Relaxed surfaces of Ni3Mg10O16 (C2/m)

Miller indices refer to the conventional cell with roughly a = 8.3 Å, b = 8.3 Å, c = 16.5 Å, beta = 91.2°. A slab's termination, or an adsorbate's site, needn't be the most stable one. Unless it was free, the lattice is the bulk crystal's, which may come from another functional.

A (001) slab (20 Mg, 6 Ni and 32 O atoms), relaxed in r2SCAN with the first 22 atoms held:
58
Lattice="5.8652 0 0 -0.0144 5.8651 0 0 0 29.0452" pbc="T T F"
O 1.12 4.734 11.529
O 5.747 0.117 13.216
O 2.552 0.107 13.379
Mg 1.231 1.713 13.385
O 5.75 3.313 13.379
Mg 4.14 4.63 13.385
Ni 1.197 4.656 13.4
O 2.527 3.33 13.553
O 1.277 4.577 15.331
Mg 2.726 0.331 15.398
O 1.31 1.876 15.437
Mg 5.526 3.139 15.398
Ni 2.628 3.229 15.436
O 3.978 4.55 15.437
O 3.939 1.921 15.509
O 2.609 3.248 17.323
O 2.629 0.284 17.514
Mg 1.168 1.758 17.509
Mg 4.09 1.771 17.536
O 5.574 3.235 17.514
Mg 1.149 4.704 17.52
Mg 4.096 4.693 17.509
O 1.551 4.303 6.997
Mg 2.723 0.079 7.238
Mg 5.779 3.142 7.238
O 1.485 1.749 7.251
Ni 2.791 3.067 7.35
O 4.105 4.376 7.251
O 4.138 1.722 7.386
O 2.927 2.931 9.145
O 2.906 0.287 9.288
Mg 1.285 1.605 9.27
Ni 4.252 1.609 9.279
O 5.571 2.958 9.288
Mg 4.249 4.577 9.27
O 5.577 0.287 9.454
O 4.338 1.524 11.163
Mg 2.736 0.2 11.335
Ni 5.667 0.198 11.338
O 1.131 1.531 11.332
Mg 5.657 3.129 11.335
O 4.323 4.73 11.332
O 5.566 0.298 17.724
Mg 2.636 0.29 19.603
Ni 5.569 0.295 19.617
O 1.038 1.63 19.594
O 4.231 1.63 19.597
Mg 5.567 3.228 19.603
O 1.025 4.828 19.598
O 4.223 4.823 19.594
O 5.569 0.295 21.564
Mg 1.216 1.809 21.642
Mg 4.05 1.81 21.645
Mg 1.209 4.645 21.647
Mg 4.045 4.644 21.642
O 2.637 0.294 21.689
O 5.563 3.227 21.689
O 2.63 3.227 21.935

A (001) slab (20 Mg, 6 Ni and 32 O atoms), relaxed in r2SCAN with the first 28 atoms held:
58
Lattice="5.8652 0 0 -0.0144 5.8651 0 0 0 29.0813" pbc="T T F"
O 2.552 0.107 11.423
Mg 1.231 1.713 11.429
O 5.75 3.313 11.423
Mg 4.14 4.63 11.429
Ni 1.197 4.656 11.444
O 2.527 3.33 11.597
Mg 2.726 0.331 13.443
Mg 5.526 3.139 13.443
O 1.277 4.577 13.375
O 1.31 1.876 13.481
Ni 2.628 3.229 13.48
O 3.978 4.55 13.481
O 3.939 1.921 13.553
O 2.609 3.248 15.367
O 2.629 0.284 15.558
Mg 1.168 1.758 15.553
Mg 4.09 1.771 15.58
O 5.574 3.235 15.558
Mg 1.149 4.704 15.564
Mg 4.096 4.693 15.553
O 5.567 0.297 15.755
Mg 2.638 0.294 17.648
Ni 5.57 0.294 17.648
O 1.041 1.633 17.648
O 4.231 1.63 17.648
Mg 5.563 3.227 17.648
O 1.03 4.823 17.649
O 4.22 4.82 17.648
O 2.98 2.878 7.091
O 2.913 0.324 7.346
Mg 1.342 1.717 7.334
O 5.534 2.951 7.346
Mg 4.138 4.519 7.334
Ni 4.221 1.641 7.442
O 5.569 0.295 7.48
O 4.353 1.509 9.237
Mg 2.713 0.182 9.369
Ni 5.675 0.189 9.377
O 1.131 1.534 9.383
Mg 5.675 3.152 9.369
O 4.319 4.731 9.383
O 1.121 4.732 9.574
O 5.75 0.115 11.26
O 5.57 0.294 19.536
O 2.638 0.294 19.726
Mg 1.15 1.743 19.745
Mg 4.119 1.742 19.747
O 5.563 3.226 19.726
Mg 1.142 4.711 19.746
Mg 4.111 4.711 19.745
O 2.631 3.227 19.894
Ni 2.631 3.227 21.701
Mg 2.638 0.294 21.849
O 1.324 1.917 21.803
O 3.941 1.919 21.804
Mg 5.563 3.227 21.849
O 1.32 4.534 21.804
O 3.937 4.537 21.803

A (010) slab (60 Mg, 18 Ni and 96 O atoms), relaxed in r2SCAN with the first 58 atoms held:
174
Lattice="8.3048 0 0 0.2776 16.5395 0 0 0 24.8691" pbc="T T F"
Ni 4.152 0 11.302
O 2.273 0.194 11.302
O 4.041 1.882 11.302
Ni 2.163 2.066 11.302
O 0.285 2.219 11.302
O 2.051 3.997 11.302
Ni 0.142 4.102 11.302
O 6.595 4.174 11.302
O 0.169 5.989 11.302
Mg 2.231 6.185 11.302
Mg 6.382 6.202 11.302
O 4.296 6.377 11.302
O 2.399 8.27 11.302
Ni 4.291 8.27 11.302
O 6.183 8.269 11.302
O 4.287 10.163 11.302
Mg 2.2 10.338 11.302
Mg 6.351 10.354 11.302
O 8.413 10.551 11.302
O 1.987 12.365 11.302
Ni 8.441 12.438 11.302
O 6.531 12.543 11.302
O 8.297 14.321 11.302
Ni 6.419 14.474 11.302
O 4.541 14.657 11.302
O 6.31 16.345 11.302
O 4.152 0 13.184
O 2.144 2.045 13.18
O 0.119 4.103 13.191
O 4.291 8.27 13.193
O 8.463 12.437 13.191
O 6.439 14.495 13.18
Mg 6.331 4.064 13.285
Mg 2.251 12.475 13.285
Mg 2.076 0 13.373
Mg 6.229 0 13.373
Mg 0.061 2.05 13.362
Mg 4.213 2.05 13.385
Mg 0.137 6.175 13.375
O 2.214 6.179 13.36
Mg 4.29 6.175 13.371
O 6.366 6.179 13.387
Mg 2.215 8.27 13.373
Mg 6.367 8.27 13.373
O 2.216 10.36 13.387
Mg 4.293 10.365 13.371
O 6.369 10.36 13.36
Mg 8.445 10.365 13.375
Mg 4.369 14.489 13.385
Mg 8.521 14.489 13.362
Mg 2.179 4.064 13.462
Mg 6.404 12.475 13.462
O 0 0 13.563
O 6.296 2.045 13.567
O 4.272 4.103 13.556
O 0.139 8.27 13.553
O 4.311 12.437 13.556
O 2.286 14.495 13.567
O 2.577 4.23 7.141
Mg 2.271 6.23 7.076
Mg 6.425 6.196 7.123
Mg 2.157 10.344 7.123
Mg 6.312 10.31 7.076
O 6.006 12.309 7.141
O 6.475 0.273 7.218
O 8.208 1.851 7.231
O 4.549 2.291 7.212
O 6.251 4.021 7.237
O 4.393 5.976 7.155
O 0.164 6.421 7.16
O 1.989 8.28 7.163
O 6.593 8.26 7.163
O 8.418 10.118 7.16
O 4.19 10.564 7.155
O 2.331 12.519 7.237
O 4.033 14.248 7.212
O 0.374 14.689 7.231
O 2.108 16.267 7.218
Ni 0 0 7.287
Ni 6.376 2.103 7.283
Ni 4.361 4.127 7.27
Ni 0.139 8.27 7.266
Ni 4.222 12.412 7.27
Ni 2.206 14.436 7.283
O 0 0 9.102
O 6.314 2.057 9.096
Mg 2.166 4.085 9.088
O 4.289 4.114 9.085
O 0.139 8.27 9.073
O 4.293 12.425 9.085
Mg 6.417 12.454 9.088
O 2.269 14.483 9.096
Mg 2.104 0.02 9.226
Mg 4.198 2.044 9.21
Mg 0.154 6.158 9.205
O 2.224 6.185 9.242
Mg 4.3 6.212 9.207
O 6.384 6.194 9.234
Mg 2.24 8.269 9.213
Mg 6.343 8.271 9.213
O 2.199 10.346 9.234
Mg 4.283 10.328 9.207
O 6.358 10.355 9.242
Mg 8.428 10.382 9.205
Mg 4.384 14.496 9.21
Mg 6.478 16.52 9.226
Mg 0.099 2.079 9.254
Mg 6.37 4.114 9.316
Mg 2.212 12.425 9.316
Mg 8.484 14.461 9.254
O 4.152 0 9.426
O 2.154 2.057 9.427
O 0.131 4.106 9.421
O 4.291 8.27 9.417
O 8.451 12.433 9.421
O 6.429 14.483 9.427
Ni 0 0 15.447
O 6.428 0.201 15.429
O 8.189 1.88 15.423
Ni 6.315 2.069 15.446
O 4.442 2.227 15.424
O 6.203 4 15.423
O 2.449 4.177 15.442
O 4.32 5.987 15.437
Mg 6.378 6.21 15.439
O 0.137 6.383 15.438
O 2.026 8.266 15.437
O 6.556 8.273 15.437
O 8.445 10.157 15.438
Mg 2.204 10.33 15.439
O 4.263 10.552 15.437
O 6.133 12.362 15.442
O 2.379 12.54 15.423
O 4.14 14.313 15.424
Ni 2.267 14.471 15.446
O 0.393 14.659 15.423
O 2.154 16.339 15.429
Ni 4.293 4.108 15.45
Mg 2.224 6.2 15.454
Ni 0.139 8.27 15.455
Mg 6.359 10.34 15.454
Ni 4.29 12.431 15.45
O 0 0 17.358
Mg 2.158 0.071 17.428
Mg 4.104 1.978 17.398
Mg 0.155 2.138 17.418
O 6.298 2.053 17.365
Mg 2.106 4.053 17.42
O 4.283 4.105 17.386
O 0.139 8.27 17.403
O 4.299 12.435 17.386
Mg 6.476 12.486 17.42
Mg 8.427 14.401 17.418
O 2.284 14.486 17.365
Mg 4.479 14.561 17.398
Mg 6.424 16.468 17.428
Mg 6.405 4.13 17.471
Mg 0.142 6.119 17.482
O 2.207 6.194 17.531
O 6.354 6.186 17.503
Mg 4.271 6.251 17.487
Mg 2.286 8.268 17.486
Mg 6.296 8.271 17.486
Mg 4.312 10.288 17.487
O 6.376 10.346 17.531
O 2.229 10.354 17.503
Mg 8.441 10.421 17.482
Mg 2.177 12.409 17.471
O 4.152 0 17.685
O 2.125 2.05 17.725
O 0.081 4.123 17.733
O 8.501 12.416 17.733
O 6.457 14.489 17.725
O 4.291 8.27 17.766

A (20-1) slab (60 Mg, 18 Ni and 96 O atoms), relaxed in r2SCAN with the first 58 atoms held:
174
Lattice="8.2844 0 0 4.1422 16.9873 0 0 0 26.1174" pbc="T T F"
O 2.265 3.396 11.227
Ni 4.142 3.412 11.203
O 6.02 3.396 11.227
O 8.284 11.758 11.331
Mg 6.215 11.954 11.279
Mg 10.354 11.954 11.279
O 4.142 12.142 11.268
O 4.142 1.565 11.523
Mg 2.071 1.421 11.759
Mg 6.213 1.421 11.759
O 6.393 9.914 11.759
Ni 8.284 9.914 11.759
O 10.176 9.914 11.759
O 8.284 1.276 11.994
O 4.142 7.686 12.249
Mg 2.069 7.875 12.238
Mg 6.215 7.875 12.238
O 8.284 8.07 12.186
Ni 4.142 16.417 12.315
O 6.02 16.433 12.291
O 10.549 16.433 12.291
O 4.142 14.511 12.646
O 2.253 5.862 12.728
Ni 4.142 5.855 12.707
O 6.031 5.862 12.728
Mg 6.302 14.474 12.786
Mg 10.267 14.474 12.786
O 4.142 3.989 12.997
O 8.284 14.427 13.068
Mg 2.082 3.877 13.253
Mg 6.202 3.877 13.253
Mg 4.142 12.421 13.321
O 6.2 12.423 13.302
Mg 8.284 12.405 13.323
O 10.369 12.423 13.302
O 8.284 3.752 13.459
O 8.284 10.346 13.601
O 1.882 1.894 13.78
O 6.403 1.894 13.78
Ni 8.284 1.894 13.78
Mg 6.213 10.388 13.78
Mg 10.355 10.388 13.78
O 4.142 10.43 13.96
O 8.284 0.036 14.101
Mg 4.142 8.371 14.237
Mg 8.284 8.355 14.24
O 2.058 8.353 14.258
O 6.227 8.353 14.258
Mg 6.225 16.899 14.307
Mg 10.344 16.899 14.307
O 4.142 6.348 14.492
O 8.284 16.787 14.564
Mg 2.159 6.301 14.775
Mg 6.125 6.301 14.775
O 6.396 14.914 14.832
O 10.173 14.914 14.832
O 8.284 6.265 14.914
Ni 8.284 14.921 14.854
O 1.768 2.231 7.219
O 6.517 2.231 7.219
Mg 6.381 10.644 7.231
Mg 10.188 10.644 7.231
O 4.142 10.673 7.226
O 8.284 11.015 7.177
Ni 8.284 2.155 7.405
O 8.284 0.43 7.65
Mg 2.027 0.361 7.799
Mg 6.258 0.361 7.799
O 2.298 8.831 7.768
O 5.986 8.831 7.768
Ni 4.142 8.901 7.836
O 4.142 0.265 7.978
Mg 2.089 6.864 8.197
Mg 6.196 6.864 8.197
O 4.142 7.095 8.188
O 8.284 6.719 8.267
O 6.451 15.442 8.327
O 10.118 15.442 8.327
Ni 8.284 15.435 8.461
O 8.284 13.608 8.64
O 1.84 4.951 8.722
O 6.445 4.951 8.722
Ni 8.284 4.965 8.747
Mg 6.192 13.565 8.828
Mg 10.377 13.565 8.828
O 8.284 3.049 8.961
O 4.142 13.487 8.993
Mg 2.114 2.973 9.054
Mg 6.171 2.973 9.054
Mg 8.284 11.537 9.13
Mg 4.142 11.479 9.16
O 6.215 11.484 9.16
O 10.354 11.484 9.16
O 4.142 2.801 9.418
O 4.142 9.397 9.577
O 2.269 0.942 9.77
O 6.015 0.942 9.77
Ni 4.142 0.955 9.756
Mg 6.242 9.412 9.757
Mg 10.327 9.412 9.757
O 8.284 9.498 9.923
O 8.284 16.101 10.142
Mg 4.142 7.348 10.216
O 2.084 7.401 10.248
O 6.2 7.401 10.248
Mg 8.284 7.437 10.203
Mg 6.171 15.969 10.294
Mg 10.398 15.969 10.294
O 8.284 5.396 10.502
O 4.142 15.831 10.529
Mg 2.005 5.338 10.733
Mg 6.279 5.338 10.733
Ni 4.142 13.968 10.812
O 6.026 13.96 10.812
O 10.543 13.96 10.812
O 4.142 5.318 10.88
O 1.876 4.349 15.246
O 6.408 4.349 15.246
Ni 8.284 4.362 15.248
Mg 6.216 12.928 15.311
Mg 10.353 12.928 15.311
O 8.284 13.091 15.294
O 4.142 12.712 15.353
O 8.284 2.521 15.56
Mg 2.04 2.344 15.775
Mg 6.244 2.344 15.775
Ni 4.142 10.874 15.792
O 6.027 10.869 15.77
O 10.542 10.869 15.77
O 4.142 2.182 15.964
O 4.142 9.038 16.217
O 2.266 0.384 16.311
Ni 4.142 0.354 16.347
O 6.019 0.384 16.311
O 8.284 8.61 16.297
Mg 6.215 8.862 16.258
Mg 10.354 8.862 16.258
O 8.284 15.448 16.705
O 1.896 6.783 16.841
O 6.389 6.783 16.841
Ni 8.284 6.791 16.808
Mg 6.185 15.389 16.974
Mg 10.383 15.389 16.974
O 8.284 4.936 17.076
Mg 2.157 4.774 17.209
Mg 6.128 4.774 17.209
O 4.142 15.322 17.184
Mg 4.142 13.32 17.31
O 6.225 13.341 17.315
O 10.344 13.341 17.315
Mg 8.284 13.287 17.358
Ni 4.142 2.857 17.644
O 4.142 4.639 17.562
O 2.295 2.876 17.735
O 5.989 2.876 17.735
O 4.142 11.332 17.692
Mg 6.307 11.367 17.751
Mg 10.262 11.367 17.751
O 8.284 11.413 18.045
O 4.142 1.033 18.125
Mg 8.284 9.419 18.211
Mg 2.03 0.979 18.293
Mg 6.255 0.979 18.293
Mg 4.142 9.387 18.27
O 6.232 9.404 18.253
O 10.337 9.404 18.253
O 8.284 0.94 18.49
O 8.284 7.325 18.635
Mg 2.22 7.498 18.721
Mg 6.065 7.498 18.721
Ni 4.142 16.207 18.706
O 5.915 16.099 18.864
O 10.654 16.099 18.864
O 4.142 7.598 19.081
